Relaxed structures from a DFT study of anatase TiO2; (101) film at +3% biaxial strain

They can include metastable forms, forms that only their symmetry keeps from distorting, and reference structures, such as a clean host or a free molecule. Many lattices were held, and may come from another functional. Learned potentials proposed many of the starting structures, and made any amorphous part.

A crystal, started in the anatase structure (TiO2), relaxed in PBEsol while clamped as a (101) film:
{"group": "C2/m", "cell": {"a": 10.341, "b": 3.883, "c": 3.694, "beta": 108.95}, "sites": [["O", "4i", 0.0804, 0.5, 0.3254], ["O", "4i", 0.1709, 0, 0.9114], ["Ti", "4i", 0.1304, 0.5, 0.8734]]}

A crystal, started in the anatase structure (TiO2), relaxed in r2SCAN+rVV10 while clamped as a (101) film:
{"group": "C2/m", "cell": {"a": 10.316, "b": 3.888, "c": 3.701, "beta": 109.03}, "sites": [["O", "4i", 0.081, 0.5, 0.3259], ["O", "4i", 0.1705, 0, 0.9113], ["Ti", "4i", 0.1301, 0.5, 0.8726]]}

A crystal, started in the anatase structure (TiO2), relaxed in LDA while clamped as a (101) film:
{"group": "C2/m", "cell": {"a": 10.231, "b": 3.855, "c": 3.671, "beta": 108.93}, "sites": [["O", "4i", 0.0805, 0.5, 0.3252], ["O", "4i", 0.1702, 0, 0.9099], ["Ti", "4i", 0.1301, 0.5, 0.8717]]}
